Relaxed point defects in Ru2Si3 (Pbcn)

Each is one defect in a periodic cell, named by the atoms that it adds and removes. Nearby atoms may have rearranged, and its site needn't be the most stable one. Unless it was free, the lattice is the bulk crystal's, which may come from another functional.

Ru in place of one Si atom (Ru33Si47, charge +4), loosely relaxed in r2SCAN:
80
Lattice="0 8.9462 -5.5363 0 8.9462 5.5363 11.0841 0 0" pbc="T T T"
Si 7.019 8.03 -4.965
Si 2.021 8.348 -5.027
Ru 2.707 10.673 -4.213
Ru 5.514 9.59 -4.147
Ru 8.377 10.601 -4.076
Ru 0.084 9.284 -4.048
Si 4.341 7.69 -3.395
Si 9.096 8.375 -3.255
Si 4.761 11.616 -3.191
Si 0.849 7.096 -3.1
Si 10.276 10.832 -2.467
Si 6.39 6.297 -2.401
Si 3.524 4.988 -2.276
Si 3.58 14.021 -2.311
Si 9.617 5.389 -2.179
Si 7.019 9.864 -2.187
Si 9.605 14.336 -2.174
Ru 2.175 9.472 -2.141
Ru 2.816 2.773 -1.472
Ru 2.699 7.152 -1.466
Ru 2.813 11.822 -1.494
Ru 11.076 3.769 -1.376
Ru 5.549 4.121 -1.38
Ru 5.483 8.308 -1.379
Ru 11.071 8.6 -1.352
Ru 0.005 12.735 -1.377
Ru 5.515 12.967 -1.368
Ru 8.266 2.789 -1.298
Ru 8.351 7.295 -1.303
Ru 8.265 11.754 -1.309
Si 1.489 5.315 -0.568
Si 4.52 10.368 -0.65
Si 1.476 14.351 -0.589
Si 7.543 5.022 -0.464
Si 9.081 9.535 -0.466
Si 7.498 14.001 -0.489
Si 4.74 15.235 -0.36
Si 0.829 1.814 -0.342
Si 4.709 6.308 -0.316
Si 0.82 10.832 -0.249
Si 6.371 2.575 0.278
Si 10.237 7.11 0.34
Si 10.272 16.015 0.308
Si 1.961 8.366 0.44
Si 6.431 11.643 0.411
Si 3.555 3.911 0.452
Si 3.527 12.852 0.518
Si 9.61 3.552 0.58
Si 6.962 7.976 0.587
Si 9.56 12.566 0.588
Ru 2.804 6.153 1.301
Ru 2.747 10.588 1.269
Ru 2.824 15.055 1.303
Ru 5.544 4.819 1.395
Ru 11.062 5.17 1.385
Ru 0 9.295 1.413
Ru 5.55 9.64 1.381
Ru 5.543 13.802 1.385
Ru 0.011 14.096 1.394
Ru 8.258 6.143 1.461
Ru 8.366 10.64 1.471
Ru 8.273 15.095 1.465
Si 1.453 3.603 2.166
Si 3.99 8.114 2.151
Si 1.446 12.439 2.178
Si 7.545 3.896 2.274
Si 9.071 8.386 2.292
Si 7.538 12.88 2.329
Si 0.811 7.108 2.463
Si 4.725 11.562 2.485
Si 6.35 6.344 3.046
Si 10.255 10.785 3.096
Si 1.965 9.505 3.231
Si 7.016 9.854 3.341
Ru 2.736 7.278 4.072
Ru 5.534 8.255 4.144
Ru 8.348 7.26 4.229
Ru 11.082 8.59 4.201
Si 9.07 9.502 5.034
Si 4.023 9.819 4.968

Ru in place of one Si atom (Ru33Si47, charge -2, atomic moments summing to 1.9 μB), loosely relaxed in r2SCAN:
80
Lattice="0 8.9462 -5.5363 0 8.9462 5.5363 11.0841 0 0" pbc="T T T"
Si 2.016 8.306 -5.09
Ru 2.899 10.371 -4.277
Ru 0.013 9.232 -4.152
Ru 5.608 9.599 -4.162
Ru 8.362 10.601 -4.07
Si 3.948 8.16 -3.37
Si 9.09 8.369 -3.246
Si 0.82 7.108 -3.094
Si 4.717 11.558 -3.116
Si 10.322 10.856 -2.526
Si 6.344 6.301 -2.446
Si 3.556 5.037 -2.252
Si 1.924 9.568 -2.3
Si 3.465 13.916 -2.35
Si 9.561 5.296 -2.169
Si 7.001 9.852 -2.191
Ru 2.721 7.275 -1.464
Ru 2.783 11.727 -1.501
Ru 2.869 2.778 -1.439
Ru 5.576 4.097 -1.409
Ru 5.531 8.25 -1.39
Ru 11.071 8.606 -1.374
Ru 5.503 13.053 -1.399
Ru 8.305 2.808 -1.286
Ru 0.049 3.792 -1.259
Ru 8.352 7.256 -1.309
Ru 8.231 11.729 -1.314
Ru 11.029 12.763 -1.333
Si 4.045 9.865 -0.604
Si 1.532 14.237 -0.6
Si 7.535 5.031 -0.46
Si 1.342 5.589 -0.528
Si 9.081 9.536 -0.508
Si 7.513 13.964 -0.493
Si 0.898 1.71 -0.383
Si 4.708 6.291 -0.327
Si 0.789 10.825 -0.303
Si 4.693 15.242 -0.348
Si 6.379 2.644 0.347
Si 10.208 7.17 0.328
Si 6.357 11.575 0.301
Si 10.268 16.02 0.323
Si 3.563 12.827 0.439
Si 1.983 8.414 0.467
Si 6.99 8.035 0.563
Si 9.587 12.531 0.561
Si 6.966 16.869 0.588
Si 9.708 3.446 0.691
Si 3.319 3.865 0.66
Ru 2.814 6.196 1.293
Ru 2.718 10.63 1.301
Ru 2.81 15.053 1.305
Ru 5.5 4.789 1.362
Ru 10.982 5.287 1.408
Ru 11.072 9.334 1.396
Ru 5.534 9.64 1.375
Ru 5.538 13.773 1.364
Ru 11.078 14.089 1.44
Ru 8.21 6.183 1.47
Ru 8.357 10.633 1.464
Ru 8.268 15.057 1.462
Ru 0.986 3.076 1.604
Si 4.073 8.021 2.184
Si 1.543 12.556 2.232
Si 7.536 3.919 2.274
Si 9.065 8.408 2.294
Si 7.502 12.833 2.305
Si 0.817 7.153 2.427
Si 4.721 11.592 2.424
Si 6.331 6.278 3.074
Si 10.283 10.822 3.103
Si 2.044 9.477 3.241
Si 7.007 9.893 3.345
Si 9.615 5.449 3.361
Ru 2.71 7.225 4.053
Ru 5.556 8.247 4.127
Ru 8.347 7.268 4.235
Ru 11.079 8.597 4.154
Si 4.252 9.965 4.904
Si 9.071 9.489 5.059

Ru in place of one Si atom (Ru33Si47, charge -4, atomic moments summing to 1.9 μB), loosely relaxed in r2SCAN:
80
Lattice="0 8.9462 -5.5363 0 8.9462 5.5363 11.0841 0 0" pbc="T T T"
Si 2.001 8.421 -5.111
Ru 2.784 10.635 -4.34
Ru 11.031 9.254 -4.215
Ru 5.55 9.642 -4.152
Ru 8.366 10.612 -4.07
Si 9.041 8.353 -3.277
Si 1.457 12.354 -3.324
Si 0.928 7.178 -3.18
Si 3.747 8.413 -3.228
Si 4.722 11.583 -3.053
Si 6.332 6.33 -2.457
Si 10.337 10.664 -2.401
Si 3.588 5.037 -2.32
Si 3.631 14.046 -2.332
Si 7.042 9.794 -2.179
Si 9.647 14.317 -2.176
Si 10.053 5.875 -2.124
Ru 1.795 9.661 -2.094
Ru 2.819 2.825 -1.472
Ru 2.722 7.108 -1.46
Ru 11.065 3.801 -1.398
Ru 5.557 4.084 -1.375
Ru 5.495 8.263 -1.391
Ru 10.877 8.271 -1.397
Ru 2.894 11.98 -1.417
Ru 0.016 12.68 -1.371
Ru 5.6 13.08 -1.387
Ru 8.247 2.742 -1.303
Ru 8.259 7.271 -1.304
Ru 8.298 11.706 -1.306
Si 3.845 9.818 -0.767
Si 4.189 1.028 -0.618
Si 7.62 5.016 -0.58
Si 1.56 5.262 -0.558
Si 1.628 14.199 -0.595
Si 9.071 9.467 -0.46
Si 7.572 13.97 -0.483
Si 0.817 1.846 -0.336
Si 4.709 6.286 -0.348
Si 4.725 15.299 -0.29
Si 0.9 10.816 -0.23
Si 1.906 8.425 0.276
Si 6.376 11.557 0.301
Si 10.285 16.03 0.286
Si 6.378 2.636 0.352
Si 10.246 7.051 0.446
Si 3.553 3.913 0.506
Si 9.588 3.546 0.556
Si 6.862 7.891 0.581
Si 9.581 12.55 0.593
Si 3.579 12.887 0.567
Si 6.965 16.904 0.586
Ru 2.826 6.164 1.305
Ru 2.761 10.611 1.341
Ru 2.84 15.126 1.281
Ru 5.553 4.837 1.383
Ru 0.008 5.089 1.418
Ru 11.063 9.272 1.361
Ru 5.543 9.627 1.37
Ru 5.583 13.788 1.39
Ru 0.031 14.095 1.357
Ru 8.262 6.107 1.455
Ru 8.376 10.625 1.459
Ru 8.301 15.075 1.46
Si 3.94 8.149 2.148
Si 1.466 12.477 2.191
Si 7.534 3.883 2.303
Si 9.04 8.383 2.272
Si 7.588 12.869 2.31
Si 0.854 7.08 2.431
Si 4.763 11.582 2.435
Si 6.357 6.303 3.103
Si 10.247 10.781 3.087
Si 2.002 9.51 3.268
Si 6.981 9.879 3.311
Ru 2.728 7.263 4.053
Ru 5.548 8.267 4.138
Ru 11.079 8.584 4.109
Ru 8.37 7.248 4.22
Si 9.086 9.483 5.055

Ru in place of one Si atom (Ru33Si47, charge +3, atomic moments summing to 1 μB), loosely relaxed in r2SCAN:
80
Lattice="0 8.9462 -5.5363 0 8.9462 5.5363 11.0841 0 0" pbc="T T T"
Si 2.047 8.338 -5.101
Ru 2.845 10.491 -4.26
Ru 5.62 9.62 -4.172
Ru 0.105 9.352 -4.102
Ru 8.422 10.654 -4.07
Si 4.033 8.113 -3.371
Si 9.138 8.376 -3.271
Si 0.833 7.115 -3.083
Si 4.745 11.555 -3.109
Si 6.362 6.341 -2.476
Si 3.563 5.059 -2.273
Si 1.959 9.533 -2.273
Si 10.235 10.729 -2.346
Si 3.493 13.942 -2.345
Si 9.592 5.338 -2.18
Si 7.079 9.832 -2.206
Si 9.523 14.263 -2.129
Ru 2.863 2.795 -1.458
Ru 2.736 7.3 -1.471
Ru 2.738 11.746 -1.536
Ru 5.56 4.123 -1.406
Ru 5.55 8.281 -1.403
Ru 11.08 8.594 -1.351
Ru 0.027 12.737 -1.374
Ru 5.513 13.048 -1.399
Ru 8.294 2.822 -1.292
Ru 0.043 3.817 -1.258
Ru 8.371 7.274 -1.306
Ru 8.28 11.755 -1.294
Si 1.403 5.567 -0.556
Si 4.073 9.891 -0.598
Si 1.557 14.27 -0.569
Si 7.492 5.089 -0.5
Si 7.493 13.979 -0.452
Si 0.908 1.762 -0.409
Si 9.07 9.489 -0.435
Si 4.72 6.321 -0.345
Si 4.712 15.258 -0.35
Si 0.816 10.802 -0.243
Si 6.385 2.649 0.317
Si 6.375 11.569 0.305
Si 10.291 16.02 0.288
Si 10.26 7.129 0.361
Si 3.589 12.838 0.431
Si 3.454 3.918 0.543
Si 2.018 8.409 0.488
Si 9.436 3.771 0.596
Si 6.987 7.983 0.574
Si 9.606 12.536 0.596
Si 6.96 16.854 0.573
Ru 2.838 6.187 1.285
Ru 2.739 10.645 1.29
Ru 2.829 15.086 1.299
Ru 5.538 4.821 1.364
Ru 0.008 9.303 1.423
Ru 5.56 9.629 1.37
Ru 5.56 13.792 1.358
Ru 0.018 14.105 1.41
Ru 0.007 5.174 1.465
Ru 8.295 6.114 1.466
Ru 8.379 10.643 1.478
Ru 8.3 15.085 1.462
Ru 0.892 2.996 1.855
Si 4.127 7.995 2.177
Si 1.552 12.57 2.22
Si 7.482 3.878 2.316
Si 9.076 8.406 2.31
Si 7.519 12.851 2.298
Si 4.741 11.594 2.418
Si 0.845 7.155 2.455
Si 6.36 6.294 3.083
Si 10.288 10.837 3.103
Si 2.061 9.485 3.228
Si 6.993 9.922 3.342
Ru 2.731 7.242 4.049
Ru 5.571 8.259 4.13
Ru 8.371 7.253 4.231
Ru 0.016 8.628 4.192
Si 4.219 9.954 4.911
Si 9.057 9.505 5.041

Ru in place of one Si atom (Ru33Si47, charge +1, atomic moments summing to 1 μB), loosely relaxed in r2SCAN:
80
Lattice="0 8.9462 -5.5363 0 8.9462 5.5363 11.0841 0 0" pbc="T T T"
Si 2.047 8.328 -5.101
Ru 2.879 10.435 -4.274
Ru 5.62 9.613 -4.17
Ru 0.097 9.351 -4.117
Ru 8.402 10.628 -4.069
Si 4.016 8.122 -3.371
Si 9.147 8.383 -3.252
Si 0.83 7.127 -3.081
Si 4.752 11.558 -3.119
Si 6.36 6.329 -2.468
Si 10.291 10.833 -2.434
Si 3.56 5.049 -2.264
Si 1.951 9.541 -2.275
Si 3.48 13.928 -2.343
Si 9.595 5.35 -2.177
Si 7.066 9.825 -2.2
Si 9.526 14.281 -2.136
Ru 2.735 7.294 -1.465
Ru 2.75 11.736 -1.53
Ru 2.868 2.792 -1.447
Ru 5.567 4.11 -1.411
Ru 5.547 8.266 -1.396
Ru 11.079 8.605 -1.351
Ru 5.508 13.045 -1.402
Ru 8.299 2.821 -1.298
Ru 0.04 3.823 -1.271
Ru 8.369 7.274 -1.304
Ru 8.264 11.75 -1.3
Ru 11.073 12.768 -1.314
Si 1.383 5.573 -0.554
Si 4.062 9.874 -0.601
Si 1.539 14.284 -0.579
Si 7.508 5.07 -0.493
Si 9.085 9.52 -0.469
Si 7.493 13.975 -0.456
Si 0.893 1.786 -0.374
Si 4.71 15.253 -0.35
Si 4.72 6.307 -0.337
Si 0.797 10.815 -0.263
Si 6.392 2.64 0.317
Si 6.372 11.569 0.302
Si 10.289 16.024 0.298
Si 10.253 7.135 0.354
Si 3.576 12.836 0.435
Si 2.006 8.411 0.481
Si 9.494 3.678 0.619
Si 3.429 3.89 0.589
Si 6.994 7.997 0.572
Si 9.606 12.538 0.591
Si 6.981 16.879 0.577
Ru 2.822 6.178 1.292
Ru 2.731 10.641 1.294
Ru 2.827 15.077 1.304
Ru 5.532 4.813 1.362
Ru 0.006 9.314 1.42
Ru 5.554 9.63 1.371
Ru 5.555 13.784 1.359
Ru 0.016 14.112 1.432
Ru 11.068 5.181 1.462
Ru 8.281 6.129 1.464
Ru 8.378 10.64 1.472
Ru 8.292 15.085 1.462
Ru 1.029 3.059 1.831
Si 4.106 8.005 2.177
Si 1.545 12.563 2.228
Si 7.492 3.884 2.303
Si 9.078 8.404 2.306
Si 7.522 12.851 2.294
Si 0.83 7.155 2.45
Si 4.736 11.591 2.418
Si 6.358 6.286 3.081
Si 10.296 10.831 3.112
Si 2.049 9.493 3.24
Si 7.003 9.911 3.339
Ru 2.728 7.239 4.047
Ru 5.573 8.253 4.124
Ru 8.366 7.259 4.232
Ru 0.016 8.618 4.186
Si 4.237 9.955 4.901
Si 9.07 9.502 5.049

Ru in place of one Si atom (Ru33Si47, charge -1, atomic moments summing to 1 μB), loosely relaxed in r2SCAN:
80
Lattice="0 8.9462 -5.5363 0 8.9462 5.5363 11.0841 0 0" pbc="T T T"
Si 2.025 8.293 -5.102
Ru 2.872 10.366 -4.27
Ru 5.607 9.594 -4.161
Ru 0.064 9.316 -4.136
Ru 8.381 10.595 -4.072
Si 3.968 8.134 -3.368
Si 9.128 8.37 -3.237
Si 0.815 7.111 -3.084
Si 4.719 11.547 -3.112
Si 10.32 10.871 -2.505
Si 6.345 6.302 -2.447
Si 3.557 5.034 -2.256
Si 1.931 9.55 -2.274
Si 3.466 13.902 -2.346
Si 9.551 5.297 -2.172
Si 7.01 9.842 -2.192
Si 9.606 14.396 -2.161
Ru 2.717 7.274 -1.461
Ru 2.777 11.718 -1.506
Ru 2.866 2.772 -1.445
Ru 5.571 4.092 -1.407
Ru 5.527 8.247 -1.389
Ru 11.065 8.604 -1.368
Ru 5.501 13.045 -1.397
Ru 8.303 2.812 -1.29
Ru 0.046 3.803 -1.266
Ru 8.35 7.257 -1.308
Ru 8.232 11.729 -1.314
Ru 11.03 12.763 -1.337
Si 4.252 1.023 -0.625
Si 4.051 9.867 -0.6
Si 1.534 14.231 -0.6
Si 7.525 5.034 -0.46
Si 1.328 5.6 -0.533
Si 9.075 9.534 -0.504
Si 7.507 13.966 -0.488
Si 0.889 1.731 -0.404
Si 4.692 15.238 -0.351
Si 4.705 6.286 -0.324
Si 0.785 10.825 -0.294
Si 6.385 2.637 0.346
Si 10.199 7.165 0.336
Si 6.356 11.569 0.301
Si 10.274 16.027 0.318
Si 3.565 12.821 0.435
Si 1.983 8.409 0.474
Si 3.356 3.854 0.633
Si 6.986 8.028 0.564
Si 9.579 12.544 0.562
Si 6.967 16.867 0.588
Si 9.684 3.467 0.669
Ru 2.798 6.169 1.297
Ru 2.715 10.627 1.298
Ru 2.806 15.054 1.305
Ru 5.5 4.782 1.365
Ru 10.974 5.269 1.421
Ru 11.069 9.329 1.402
Ru 5.529 9.633 1.375
Ru 5.536 13.773 1.365
Ru 11.079 14.098 1.438
Ru 8.208 6.175 1.472
Ru 8.354 10.636 1.464
Ru 8.274 15.065 1.46
Ru 1.056 3.141 1.577
Si 4.076 8.002 2.181
Si 1.547 12.564 2.226
Si 7.533 3.913 2.279
Si 9.056 8.409 2.294
Si 7.499 12.835 2.3
Si 0.805 7.156 2.431
Si 4.719 11.587 2.421
Si 6.33 6.277 3.075
Si 10.281 10.831 3.092
Si 2.044 9.47 3.236
Si 6.996 9.898 3.342
Ru 2.705 7.214 4.044
Ru 5.55 8.245 4.128
Ru 8.344 7.271 4.236
Ru 11.08 8.604 4.168
Si 9.059 9.494 5.042

Ru in place of one Si atom (Ru33Si47, charge -3, atomic moments summing to 1 μB), loosely relaxed in r2SCAN:
80
Lattice="0 8.9462 -5.5363 0 8.9462 5.5363 11.0841 0 0" pbc="T T T"
Si 2.006 8.407 -5.126
Ru 2.791 10.609 -4.347
Ru 11.039 9.221 -4.211
Ru 5.553 9.641 -4.151
Ru 8.368 10.598 -4.073
Si 1.484 12.337 -3.352
Si 9.041 8.331 -3.288
Si 0.913 7.168 -3.205
Si 3.713 8.457 -3.247
Si 4.727 11.59 -3.062
Si 6.325 6.336 -2.46
Si 10.296 10.609 -2.409
Si 3.586 5.07 -2.31
Si 3.655 14.052 -2.344
Si 7.053 9.779 -2.18
Si 9.635 14.249 -2.178
Si 10.024 5.84 -2.142
Ru 1.684 9.84 -2.019
Ru 2.825 2.83 -1.471
Ru 2.677 7.197 -1.48
Ru 11.071 3.8 -1.404
Ru 5.551 4.095 -1.38
Ru 10.899 8.248 -1.398
Ru 5.481 8.27 -1.396
Ru 2.933 11.995 -1.409
Ru 0.058 12.608 -1.39
Ru 5.62 13.076 -1.394
Ru 8.246 2.74 -1.305
Ru 8.256 7.267 -1.308
Ru 8.313 11.698 -1.311
Si 3.884 9.851 -0.743
Si 4.232 1.066 -0.625
Si 7.614 5.011 -0.575
Si 1.526 5.311 -0.565
Si 1.642 14.183 -0.611
Si 9.083 9.447 -0.451
Si 7.576 13.969 -0.487
Si 0.822 1.838 -0.338
Si 4.689 6.309 -0.343
Si 4.729 15.307 -0.284
Si 0.861 10.88 -0.076
Si 6.381 2.637 0.348
Si 1.893 8.452 0.294
Si 6.383 11.553 0.294
Si 10.29 16.013 0.271
Si 10.239 7.032 0.447
Si 3.541 3.918 0.505
Si 9.6 3.523 0.556
Si 6.863 7.889 0.579
Si 9.56 12.556 0.588
Si 3.604 12.89 0.565
Si 6.972 16.901 0.579
Ru 2.826 6.169 1.288
Ru 0.033 14.082 1.336
Ru 2.832 15.114 1.279
Ru 5.55 4.837 1.373
Ru 0.013 5.07 1.416
Ru 11.044 9.253 1.38
Ru 5.537 9.628 1.361
Ru 2.763 10.613 1.354
Ru 5.59 13.795 1.388
Ru 8.261 6.097 1.454
Ru 8.372 10.617 1.457
Ru 8.307 15.062 1.458
Si 3.944 8.146 2.151
Si 1.524 12.541 2.205
Si 7.526 3.875 2.302
Si 9.025 8.368 2.277
Si 7.582 12.863 2.314
Si 0.845 7.064 2.438
Si 4.771 11.59 2.432
Si 6.36 6.3 3.099
Si 10.247 10.776 3.092
Si 2.015 9.504 3.284
Si 6.979 9.881 3.307
Ru 2.729 7.248 4.045
Ru 5.552 8.268 4.134
Ru 0 8.579 4.115
Ru 8.379 7.227 4.22
Si 9.085 9.472 5.048

Ru in place of one Si atom (Ru33Si47, charge -5, atomic moments summing to 1 μB), loosely relaxed in r2SCAN:
80
Lattice="0 8.9462 -5.5363 0 8.9462 5.5363 11.0841 0 0" pbc="T T T"
Si 1.996 8.414 -5.116
Ru 2.76 10.611 -4.4
Ru 11.012 9.248 -4.241
Ru 5.538 9.65 -4.148
Ru 8.355 10.616 -4.068
Si 9.033 8.358 -3.273
Si 1.536 12.383 -3.303
Si 0.936 7.2 -3.18
Si 3.732 8.429 -3.22
Si 4.656 11.585 -3.044
Si 6.329 6.34 -2.452
Si 10.361 10.666 -2.418
Si 3.579 5.034 -2.317
Si 3.626 14.037 -2.318
Ru 1.833 9.665 -2.154
Si 7.012 9.83 -2.177
Si 9.643 14.301 -2.176
Si 10.061 5.884 -2.127
Ru 2.821 2.826 -1.488
Ru 2.715 7.102 -1.454
Ru 11.058 3.798 -1.399
Ru 5.558 4.088 -1.372
Ru 5.495 8.274 -1.384
Ru 10.887 8.274 -1.405
Ru 2.887 12.019 -1.358
Ru 0.021 12.674 -1.367
Ru 5.608 13.083 -1.384
Ru 8.245 2.739 -1.303
Ru 8.263 7.268 -1.3
Ru 8.303 11.707 -1.307
Si 3.817 9.83 -0.771
Si 4.192 1.023 -0.634
Si 7.62 5.015 -0.58
Si 1.554 5.259 -0.56
Si 1.638 14.193 -0.58
Si 9.077 9.469 -0.472
Si 7.578 13.969 -0.479
Si 0.808 1.848 -0.342
Si 4.706 6.289 -0.346
Si 0.929 10.779 -0.273
Si 4.728 15.299 -0.284
Si 1.912 8.427 0.273
Si 6.376 11.562 0.306
Si 10.282 16.026 0.287
Si 6.368 2.641 0.359
Si 10.253 7.05 0.442
Si 3.544 3.898 0.502
Si 9.585 3.549 0.56
Si 6.878 7.909 0.58
Si 9.605 12.529 0.59
Si 3.569 12.898 0.611
Si 6.97 16.92 0.588
Ru 2.824 6.154 1.309
Ru 2.844 15.143 1.289
Ru 5.543 4.832 1.383
Ru 0.014 5.086 1.421
Ru 11.068 9.272 1.352
Ru 5.549 9.63 1.378
Ru 2.766 10.601 1.35
Ru 5.588 13.791 1.397
Ru 0.034 14.092 1.361
Ru 8.262 6.107 1.456
Ru 8.38 10.62 1.456
Ru 8.298 15.08 1.464
Si 3.939 8.149 2.149
Si 1.436 12.438 2.186
Si 7.522 3.884 2.307
Si 9.053 8.379 2.275
Si 7.596 12.871 2.309
Si 0.855 7.076 2.43
Si 4.767 11.581 2.442
Si 6.356 6.297 3.104
Si 10.243 10.771 3.088
Si 2.001 9.505 3.27
Si 6.986 9.872 3.312
Ru 2.729 7.257 4.052
Ru 5.551 8.263 4.139
Ru 11.073 8.577 4.099
Ru 8.37 7.246 4.22
Si 9.09 9.48 5.063

Si in place of one Ru atom (Ru31Si49, charge +2), relaxed in r2SCAN:
80
Lattice="0 8.9462 -5.5363 0 8.9462 5.5363 11.0841 0 0" pbc="T T T"
Si 2.015 8.397 -5.07
Si 7.001 8.028 -4.934
Ru 2.694 10.669 -4.254
Ru 0.007 9.3 -4.183
Ru 5.542 9.635 -4.153
Ru 8.406 10.638 -4.084
Si 4.121 7.978 -3.348
Si 9.098 8.396 -3.246
Si 0.833 7.121 -3.115
Si 4.711 11.586 -3.118
Si 10.293 10.782 -2.457
Si 6.388 6.306 -2.411
Si 3.586 5.045 -2.308
Si 2.012 9.508 -2.311
Si 3.582 14.013 -2.274
Si 9.705 5.463 -2.167
Si 7.022 9.893 -2.197
Si 9.204 14.115 -1.874
Ru 2.823 2.801 -1.51
Ru 0.044 3.751 -1.54
Ru 2.75 7.257 -1.487
Ru 2.809 11.736 -1.477
Ru 5.566 4.115 -1.392
Ru 5.561 8.275 -1.389
Ru 0.006 8.583 -1.405
Ru 11.066 12.757 -1.418
Ru 5.512 13.037 -1.378
Ru 8.287 2.797 -1.31
Ru 8.377 7.277 -1.291
Ru 8.279 11.791 -1.288
Si 1.558 5.293 -0.654
Si 4.067 0.942 -0.581
Si 4.107 9.896 -0.6
Si 1.428 14.396 -0.595
Si 9.092 9.516 -0.487
Si 0.839 1.843 -0.369
Si 7.572 5.021 -0.445
Si 4.755 6.314 -0.33
Si 0.824 10.78 -0.336
Si 7.357 14.018 -0.342
Si 4.702 15.287 -0.297
Si 6.387 2.608 0.287
Si 6.363 11.568 0.327
Si 10.25 16.073 0.301
Si 9.893 3.383 0.446
Si 3.592 3.892 0.421
Si 10.169 7.157 0.368
Si 3.571 12.845 0.449
Si 2.028 8.356 0.451
Si 6.996 8.008 0.591
Si 9.595 12.523 0.636
Ru 2.842 6.104 1.275
Ru -0.001 9.228 1.348
Ru 2.728 10.611 1.275
Ru 0.003 14.132 1.341
Ru 2.823 15.086 1.289
Ru 5.55 4.821 1.382
Ru 5.549 9.63 1.385
Ru 5.544 13.783 1.389
Ru 8.239 6.157 1.528
Ru 8.366 10.622 1.458
Ru 8.264 15.11 1.5
Si 10.611 5.135 1.847
Si 1.541 12.55 2.093
Si 1.639 3.779 2.209
Si 7.514 3.858 2.242
Si 4.097 8.003 2.168
Si 9.077 8.386 2.339
Si 7.542 12.867 2.309
Si 0.873 7.087 2.35
Si 4.728 11.57 2.443
Si 10.274 10.746 3.038
Si 6.317 6.308 3.104
Si 1.994 9.497 3.215
Si 7.004 9.874 3.356
Ru 2.716 7.262 4.049
Ru 11.076 8.58 4.111
Ru 5.521 8.268 4.159
Ru 8.306 7.272 4.275
Si 9.08 9.506 5.034

Si in place of one Ru atom (Ru31Si49, charge +4), relaxed in r2SCAN:
80
Lattice="0 8.9462 -5.5363 0 8.9462 5.5363 11.0841 0 0" pbc="T T T"
Si 2.358 8.316 -4.915
Ru 5.492 9.601 -4.15
Ru 2.667 10.662 -4.215
Si 0.378 9.197 -4.144
Ru 8.304 10.681 -4.065
Si 4.36 7.697 -3.332
Si 8.943 8.468 -3.254
Si 4.691 11.61 -3.136
Si 0.903 6.917 -3.011
Si 10.164 10.83 -2.523
Si 6.398 6.292 -2.371
Si 3.574 14.004 -2.315
Si 3.512 5.006 -2.242
Si 9.543 5.317 -2.197
Si 2.242 9.497 -2.172
Si 6.868 10.043 -2.182
Si 9.494 14.232 -2.234
Ru 11.054 8.685 -1.64
Ru 2.713 7.258 -1.454
Ru 2.796 11.782 -1.454
Ru 2.809 2.791 -1.444
Ru 11.072 3.778 -1.361
Ru 5.529 4.131 -1.379
Ru 5.542 8.307 -1.366
Ru 11.07 12.731 -1.421
Ru 5.53 13.043 -1.379
Ru 8.253 2.834 -1.316
Ru 8.383 7.278 -1.315
Ru 8.251 11.805 -1.309
Si 4.104 0.99 -0.575
Si 1.436 5.407 -0.565
Si 4.234 10.071 -0.566
Si 1.576 14.219 -0.582
Si 7.522 5.042 -0.456
Si 9.056 9.524 -0.538
Si 7.51 14.007 -0.454
Si 0.845 1.854 -0.357
Si 0.825 10.762 -0.399
Si 4.734 15.225 -0.386
Si 4.707 6.351 -0.296
Si 10.246 15.692 0.002
Si 6.324 2.635 0.312
Si 10.269 7.166 0.274
Si 6.375 11.62 0.36
Si 3.526 3.943 0.468
Si 2.029 8.387 0.519
Si 3.575 12.825 0.517
Si 9.599 3.581 0.606
Si 7.032 8.063 0.57
Si 9.755 12.331 0.579
Si 6.871 16.854 0.568
Ru 2.784 6.159 1.314
Ru 2.725 10.604 1.321
Ru 2.872 15.026 1.317
Ru 5.504 4.853 1.391
Ru 11.058 5.23 1.38
Ru 8.25 6.176 1.45
Ru 11.076 9.318 1.352
Ru 5.542 9.648 1.394
Ru 8.36 10.621 1.445
Ru 5.57 13.825 1.385
Ru 0.013 14.061 1.379
Ru 8.288 15.168 1.455
Si 1.506 3.681 2.17
Si 4.035 8.059 2.193
Si 1.381 12.367 2.189
Si 7.482 3.938 2.273
Si 9.07 8.396 2.259
Si 7.575 12.884 2.252
Si 0.779 7.137 2.508
Si 4.722 11.584 2.472
Si 6.353 6.353 3.049
Si 10.226 10.765 3.128
Si 1.981 9.483 3.282
Si 6.964 9.925 3.342
Ru 2.706 7.262 4.093
Ru 5.523 8.282 4.141
Ru 8.334 7.28 4.209
Ru 11.028 8.64 4.301
Si 8.932 9.519 5.046
